Relaxed structures: Pm-3m NbRh3(110) on F-43m ZnS(110)

1 cell of NbRh3(110) on 1 of ZnS(110), with [001] along [1-10]; the film is strained by −1.6% and −1.6% in the plane and +1.3% along its normal. The learned potential PET-MAD placed the film on the substrate, for up to three pairs of terminations. DFT then relaxed up to 6 Å on each side of the interface, with the rest of the substrate held and the rest of the film rigid, and the same atoms of each slab alone.

The interface (5 Nb, 15 Rh, 10 S and 10 Zn atoms), relaxed in r2SCAN+rVV10:
40
Lattice="3.7975 0 0 0 5.3705 0 0 0 44.8" pbc="T T F"
S 3.796 4.121 6.656
Zn 1.896 3.067 7.221
Zn 0.002 5.366 8.596
S 1.9 1.343 8.697
Zn 1.9 2.696 10.604
S 0.001 4.047 10.555
Zn 0 0 12.474
S 1.899 1.343 12.474
Zn 1.899 2.685 14.373
S 0 4.028 14.373
Zn 0 0 16.272
S 1.899 1.343 16.272
Zn 1.899 2.685 18.171
S 0 4.028 18.171
S 1.897 1.311 20.025
Zn 3.795 5.351 20.112
Zn 1.895 2.736 21.839
S 3.794 4.014 22.052
S 1.892 1.043 23.502
Zn 3.79 4.551 24.473
Rh 3.79 1.995 24.613
Rh 1.891 3.46 25.944
Nb 1.891 0.763 25.981
Rh 3.79 2.121 27.294
Rh 3.79 4.807 27.322
Rh 1.891 0.805 28.701
Nb 1.891 3.489 28.656
Rh 3.79 2.144 30.064
Rh 3.79 4.828 30.05
Nb 1.891 0.807 31.438
Rh 1.891 3.493 31.438
Rh 3.79 2.149 32.803
Rh 3.789 4.838 32.794
Rh 1.891 0.801 34.179
Nb 1.89 3.49 34.201
Rh 3.79 2.13 35.55
Rh 3.79 4.802 35.526
Nb 1.89 0.72 36.91
Rh 1.891 3.485 36.883
Rh 3.792 1.824 38.137

The slab of F-43m ZnS(110) alone (10 S and 10 Zn atoms), relaxed in r2SCAN+rVV10:
20
Lattice="3.7975 0 0 0 5.3705 0 0 0 30.72" pbc="T T F"
S 3.796 4.121 6.692
Zn 1.896 3.067 7.257
Zn 0.002 5.366 8.632
S 1.9 1.343 8.733
Zn 1.9 2.696 10.64
S 0.001 4.047 10.59
Zn 0 0 12.51
S 1.899 1.343 12.51
Zn 1.899 2.685 14.409
S 0 4.028 14.409
Zn 0 0 16.308
S 1.899 1.343 16.308
Zn 1.899 2.685 18.207
S 0 4.028 18.207
Zn 0 0.013 20.079
S 1.899 1.363 20.125
S 0 4.028 21.981
Zn 1.898 2.68 22.086
Zn 3.797 0.383 23.46
S 1.899 1.435 24.028

The strained slab of Pm-3m NbRh3(110) alone (5 Nb and 15 Rh atoms), relaxed in r2SCAN+rVV10:
20
Lattice="3.7975 0 0 0 5.3705 0 0 0 26.88" pbc="T T F"
Rh 3.787 1.853 6.724
Nb 1.887 0.702 7.952
Rh 1.887 3.477 7.987
Rh 3.786 2.126 9.315
Rh 3.786 4.793 9.333
Rh 1.887 0.781 10.683
Nb 1.887 3.473 10.672
Rh 3.786 2.138 12.079
Rh 3.786 4.832 12.075
Nb 1.887 0.801 13.443
Rh 1.887 3.487 13.444
Rh 3.786 2.143 14.809
Rh 3.785 4.832 14.8
Rh 1.887 0.795 16.185
Nb 1.887 3.484 16.207
Rh 3.786 4.796 17.532
Rh 3.787 2.124 17.556
Nb 1.886 0.714 18.916
Rh 1.888 3.479 18.889
Rh 3.788 1.818 20.142

The interface (5 Nb, 15 Rh, 10 S and 10 Zn atoms), relaxed in r2SCAN+rVV10:
40
Lattice="3.7975 0 0 0 5.3705 0 0 0 44.8" pbc="T T F"
S 3.796 4.121 6.742
Zn 1.896 3.067 7.307
Zn 0.002 5.366 8.682
S 1.9 1.343 8.784
S 0.001 4.047 10.641
Zn 1.9 2.696 10.69
Zn 0 0 12.561
S 1.899 1.343 12.561
Zn 1.899 2.685 14.46
S 0 4.028 14.46
Zn 0 0 16.358
S 1.899 1.343 16.358
Zn 1.899 2.685 18.257
S 0 4.028 18.257
S 1.899 1.321 20.125
Zn 0 5.365 20.172
Zn 1.9 2.701 21.96
S 0 4.024 22.069
S 1.879 1.412 23.901
Zn 3.797 4.806 24.277
Rh 1.899 5.314 25.817
Nb 1.897 2.699 25.938
Rh 0 3.987 27.138
Rh 3.797 1.305 27.206
Rh 1.899 2.674 28.601
Nb 1.898 5.354 28.571
Rh 0 1.346 29.967
Rh 0 4.024 29.957
Nb 1.899 2.678 31.337
Rh 1.898 5.364 31.337
Rh 3.797 1.336 32.721
Rh 0 4.021 32.719
Rh 1.899 2.679 34.067
Nb 1.899 5.365 34.103
Rh 0 1.338 35.441
Rh 0 4.018 35.443
Rh 1.899 5.364 36.774
Nb 1.898 2.678 36.887
Rh 0.003 1.347 38.092
Rh 0.001 4.003 38.092

The strained slab of Pm-3m NbRh3(110) alone (5 Nb and 15 Rh atoms), relaxed in r2SCAN+rVV10:
20
Lattice="3.7975 0 0 0 5.3705 0 0 0 25.6" pbc="T T F"
Rh 1.9 5.357 6.687
Nb 1.9 2.672 6.809
Rh 0.001 1.33 7.903
Rh 0.001 4.015 7.902
Rh 1.9 2.672 9.333
Nb 1.9 5.358 9.376
Rh 0.001 1.338 10.748
Rh 0.001 4.007 10.748
Nb 1.9 2.672 12.13
Rh 1.9 5.358 12.13
Rh 0.001 1.33 13.514
Rh 0.001 4.015 13.512
Rh 1.9 2.673 14.86
Nb 1.9 5.359 14.896
Rh 0.002 1.332 16.234
Rh 0.001 4.012 16.236
Rh 1.901 5.358 17.567
Nb 1.9 2.672 17.68
Rh 0.004 1.341 18.884
Rh 0.002 3.997 18.885

The interface (5 Nb, 15 Rh, 10 S and 10 Zn atoms), relaxed in r2SCAN+rVV10:
40
Lattice="3.7975 0 0 0 5.3705 0 0 0 44.8" pbc="T T F"
S 3.796 4.121 6.759
Zn 1.896 3.067 7.324
Zn 0.002 5.366 8.699
S 1.9 1.343 8.801
Zn 1.9 2.696 10.707
S 0.001 4.047 10.658
Zn 0 0 12.578
S 1.899 1.343 12.578
Zn 1.899 2.685 14.476
S 0 4.028 14.476
Zn 0 0 16.375
S 1.899 1.343 16.375
Zn 1.899 2.685 18.274
S 0 4.028 18.274
S 1.9 1.307 20.135
Zn 0.001 5.359 20.193
Zn 1.9 2.677 21.969
S 0.002 4.007 22.083
S 1.903 1.523 23.989
Zn 0.003 4.433 24.367
Rh 1.902 0.217 25.825
Rh 1.902 2.879 25.801
Nb 0.003 4.223 27.104
Rh 0.003 1.555 27.234
Rh 1.902 0.194 28.535
Rh 1.902 2.911 28.548
Nb 0.003 1.552 29.88
Rh 0.003 4.239 29.911
Rh 1.901 0.212 31.287
Rh 1.902 2.897 31.285
Rh 0.003 1.555 32.669
Nb 0.003 4.239 32.669
Rh 1.902 0.209 34.046
Rh 1.901 2.895 34.048
Nb 0.002 1.554 35.424
Rh 0.002 4.236 35.449
Rh 1.901 0.196 36.862
Rh 1.902 2.905 36.861
Nb 0.003 4.237 38.008
Rh 0.001 1.548 38.083

The strained slab of Pm-3m NbRh3(110) alone (5 Nb and 15 Rh atoms), relaxed in r2SCAN+rVV10:
20
Lattice="3.7975 0 0 0 5.3705 0 0 0 25.6" pbc="T T F"
Rh 1.901 0.12 6.695
Rh 1.901 2.841 6.695
Nb 0.002 4.166 7.911
Rh 0.002 1.48 8.027
Rh 1.901 0.137 9.364
Rh 1.901 2.824 9.364
Nb 0.002 1.48 10.71
Rh 0.002 4.166 10.724
Rh 1.9 0.138 12.089
Rh 1.901 2.823 12.087
Rh 0.002 1.48 13.471
Nb 0.002 4.165 13.471
Rh 1.901 0.135 14.848
Rh 1.9 2.821 14.85
Nb 0.002 1.48 16.226
Rh 0.001 4.162 16.251
Rh 1.9 0.121 17.663
Rh 1.901 2.831 17.663
Nb 0.002 4.163 18.81
Rh 0 1.474 18.884
